Relaxed point defects in Ti2GeSi (P21/m)

Each is one defect in a periodic cell, named by the atoms that it adds and removes. Nearby atoms may have rearranged, and its site needn't be the most stable one. Unless it was free, the lattice is the bulk crystal's, which may come from another functional.

Tc in place of one Ti atom (Ge16Si16TcTi31), relaxed in r2SCAN:
64
Lattice="5.0237 -7.3502 6.6156 -10.0475 0 -13.2312 0.0325 0 -13.2468" pbc="T T T"
Ge -9.218 -0.888 -23.541
Si -8.226 -0.919 -20.143
Si -6.796 -2.754 -19.576
Tc -4.325 -6.431 -18.895
Ti -4.368 -2.751 -18.749
Ti -6.821 -4.589 -17.796
Ti -6.826 -0.92 -17.791
Ge -4.195 -4.625 -16.925
Ge -9.219 -0.913 -16.883
Ge -4.18 -0.919 -16.877
Ge -5.816 -2.752 -16.207
Ti -3.164 -6.431 -15.309
Ti -3.167 -2.757 -15.308
Ti -5.633 -4.594 -14.352
Ti -5.657 -0.903 -14.331
Si -3.202 -4.594 -13.527
Si -8.25 -0.918 -13.496
Si -3.196 -0.91 -13.52
Si -1.774 -6.431 -12.957
Si -1.772 -2.759 -12.961
Si -6.819 -2.756 -12.948
Ti -4.379 -6.431 -12.147
Ti 0.665 -6.431 -12.131
Ti -4.378 -2.751 -12.133
Ti 0.656 -2.762 -12.133
Ti -6.846 -4.598 -11.17
Ti -1.802 -4.593 -11.175
Ti -6.842 -0.928 -11.159
Ti -1.797 -0.924 -11.18
Ge -4.195 -4.599 -10.268
Ge 0.844 -4.594 -10.262
Ge -4.193 -0.924 -10.254
Ge -0.798 -6.431 -9.598
Ge -5.834 -2.757 -9.597
Ge -0.792 -2.761 -9.592
Ti -3.199 -6.431 -8.668
Ti 1.867 -6.431 -8.682
Ti -3.189 -2.77 -8.674
Ti 1.857 -2.756 -8.692
Ti -5.665 -4.582 -7.733
Ti -0.633 -4.61 -7.715
Ti -5.655 -0.915 -7.721
Ti -0.609 -0.919 -7.736
Si -3.226 -4.594 -6.88
Si 1.827 -4.602 -6.905
Si -3.219 -0.92 -6.898
Si -1.794 -6.431 -6.32
Si 3.301 -6.431 -6.337
Si -1.795 -2.757 -6.333
Ti 0.658 -6.431 -5.506
Ti 0.645 -2.761 -5.518
Ti -1.822 -0.915 -4.554
Ti -1.818 -4.585 -4.543
Ge 0.831 -4.588 -3.638
Ge -0.811 -6.431 -2.976
Ge 4.213 -6.431 -2.968
Ge -0.81 -2.756 -2.981
Ti 1.823 -6.431 -2.063
Ti 1.835 -2.743 -2.059
Ti -0.631 -4.597 -1.106
Ti -0.641 -0.93 -1.118
Si 1.804 -4.593 -0.283
Si 3.233 -6.431 0.272
Ge 4.216 -6.431 3.633

Tc in place of one Ge atom (Ge15Si16TcTi32), relaxed in r2SCAN:
64
Lattice="5.0237 -7.3502 6.6156 -10.0475 0 -13.2312 0.0325 0 -13.2468" pbc="T T T"
Ge -9.234 -0.935 -23.488
Si -8.22 -0.913 -20.156
Si -6.778 -2.735 -19.589
Ti -4.359 -2.736 -18.754
Ti -4.349 -6.429 -18.717
Ti -6.846 -4.569 -17.776
Ti -6.818 -0.901 -17.794
Ge -4.211 -4.573 -16.872
Ge -9.205 -0.884 -16.872
Ge -4.179 -0.904 -16.877
Ge -5.819 -2.729 -16.203
Ti -3.073 -6.429 -15.381
Ti -3.165 -2.738 -15.31
Ti -5.639 -4.594 -14.357
Ti -5.632 -0.896 -14.307
Si -3.197 -4.596 -13.54
Si -8.212 -0.905 -13.477
Si -3.186 -0.928 -13.513
Si -1.762 -6.429 -12.981
Si -6.804 -2.787 -12.966
Si -1.754 -2.773 -12.974
Ti -4.381 -6.429 -12.151
Ti 0.663 -6.429 -12.131
Ti -4.363 -2.79 -12.128
Ti 0.664 -2.772 -12.138
Ti -6.845 -4.615 -11.172
Ti -1.795 -4.607 -11.178
Ti -1.822 -0.939 -11.161
Ti -6.843 -1.081 -11.109
Ge -4.181 -4.625 -10.256
Ge 0.845 -4.604 -10.261
Ge -4.235 -0.933 -10.247
Ge -0.79 -6.429 -9.572
Ge -5.806 -2.835 -9.559
Ge -0.795 -2.779 -9.588
Ti -3.168 -6.429 -8.654
Ti 1.861 -6.429 -8.674
Ti -3.184 -2.775 -8.685
Ti 1.859 -2.77 -8.695
Ti -5.668 -0.854 -7.833
Ti -5.626 -4.616 -7.695
Ti -0.608 -4.612 -7.692
Ti -0.615 -0.914 -7.742
Si -3.188 -4.603 -6.862
Si 1.838 -4.58 -6.898
Si -3.233 -0.911 -6.927
Si -1.78 -2.721 -6.351
Si 3.265 -6.429 -6.311
Si -1.746 -6.429 -6.156
Ti 0.716 -6.429 -5.493
Ti 0.66 -2.718 -5.512
Ti -1.821 -0.894 -4.556
Ti -1.819 -4.427 -4.493
Ge 0.788 -4.576 -3.631
Tc -0.921 -6.429 -3.27
Ge 4.209 -6.429 -3.001
Ge -0.783 -2.673 -2.943
Ti 1.784 -6.429 -2.107
Ti 1.839 -2.733 -2.069
Ti -0.644 -4.654 -1.218
Ti -0.603 -0.892 -1.08
Si 1.791 -4.597 -0.312
Si 3.231 -6.429 0.256
Ge 4.22 -6.429 3.655

Tc in place of one Si atom (Ge16Si15TcTi32), relaxed in r2SCAN:
64
Lattice="5.0237 -7.3502 6.6156 -10.0475 0 -13.2312 0.0325 0 -13.2468" pbc="T T T"
Ge -9.183 -0.909 -23.525
Si -8.222 -0.908 -20.127
Si -6.789 -2.738 -19.561
Ti -4.33 -6.431 -18.789
Ti -4.356 -2.742 -18.753
Ti -6.828 -4.61 -17.8
Ti -6.838 -0.898 -17.754
Ge -4.159 -4.604 -16.91
Ge -9.243 -0.936 -16.874
Ge -4.216 -0.911 -16.855
Ge -5.826 -2.806 -16.256
Ti -3.166 -6.431 -15.304
Ti -3.168 -2.777 -15.312
Ti -5.637 -4.615 -14.344
Ti -5.618 -1.11 -14.34
Si -3.198 -4.605 -13.511
Si -8.23 -0.94 -13.532
Si -3.178 -0.935 -13.517
Si -1.769 -6.431 -12.93
Si -6.832 -2.816 -12.922
Si -1.765 -2.775 -12.945
Ti -4.386 -6.431 -12.12
Ti 0.656 -6.431 -12.119
Ti -4.378 -2.772 -12.121
Ti 0.668 -2.771 -12.137
Ti -6.824 -0.853 -11.246
Ti -1.804 -0.902 -11.184
Ti -6.876 -4.616 -11.138
Ti -1.814 -4.615 -11.139
Ge -4.219 -4.577 -10.258
Ge -4.201 -0.918 -10.26
Ge 0.808 -4.602 -10.24
Ge -5.845 -2.735 -9.604
Ge -0.802 -2.707 -9.64
Ge -0.845 -6.431 -9.42
Ti -3.28 -6.431 -8.703
Ti 1.829 -6.431 -8.671
Ti -3.186 -2.717 -8.69
Ti 1.856 -2.735 -8.696
Ti -5.657 -4.575 -7.722
Ti -0.595 -4.402 -7.724
Ti -5.658 -0.909 -7.711
Ti -0.613 -0.898 -7.729
Si -3.206 -4.573 -6.917
Si 1.846 -4.577 -6.901
Si -3.232 -0.894 -6.897
Tc -1.588 -6.431 -6.627
Si 3.271 -6.431 -6.366
Si -1.809 -2.697 -6.307
Ti 0.644 -6.431 -5.511
Ti 0.646 -2.741 -5.505
Ti -1.8 -4.66 -4.63
Ti -1.852 -0.896 -4.523
Ge 0.823 -4.594 -3.645
Ge -0.806 -6.431 -2.97
Ge 4.246 -6.431 -2.999
Ge -0.822 -2.777 -2.988
Ti 1.851 -6.431 -2.081
Ti 1.838 -2.796 -2.075
Ti -0.635 -4.604 -1.095
Ti -0.634 -0.937 -1.107
Si 1.792 -4.619 -0.281
Si 3.235 -6.431 0.296
Ge 4.191 -6.431 3.667
